Relaxed crystal structures

MnF3 (P21/c), relaxed in r2SCAN+U:
{"group": "P2_1/n", "cell": {"a": 5.14, "b": 5.335, "c": 7.577, "beta": 87.91}, "sites": [["Mn", "2b", 0.5, 0, 0], ["Mn", "2c", 0, 0.5, 0], ["F", "4e", 0.0951, 0.4808, 0.267], ["F", "4e", 0.7015, 0.3111, 0.0489], ["F", "4e", 0.1869, 0.2075, 0.9546]]}

Mn3F8 (C2), relaxed in r2SCAN+U:
{"group": "C2", "cell": {"a": 10.009, "b": 5.608, "c": 5.684, "beta": 91.53}, "sites": [["Mn", "2a", 0, 0.24, 0], ["Mn", "4c", 0.7544, -0.0164, 0.7369], ["F", "4c", 0.7723, 0.2363, 0.9588], ["F", "4c", 0.7495, 0.7224, 0.5403], ["F", "4c", 0.9389, -0.017, 0.7586], ["F", "4c", 0.57, 0.9793, 0.7604]]}

Mn5F14 (P-1), relaxed in r2SCAN+U:
{"group": "P-1", "cell": {"a": 9.334, "b": 4.934, "c": 5.568, "alpha": 91.62, "beta": 87.41, "gamma": 105.48}, "sites": [["Mn", "1a", 0, 0, 0], ["Mn", "2i", 0.3021, 0.1609, 0.2884], ["Mn", "2i", 0.2898, 0.6583, 0.7817], ["F", "2i", 0.216, 0.3254, 0.9692], ["F", "2i", 0.2413, 0.4315, 0.4912], ["F", "2i", 0.3452, 0.9753, 0.5912], ["F", "2i", 0.3446, 0.8815, 0.074], ["F", "2i", 0.0936, 0.9423, 0.2806], ["F", "2i", 0.0825, 0.7455, 0.8357], ["F", "2i", 0.4971, 0.3854, 0.2481]]}
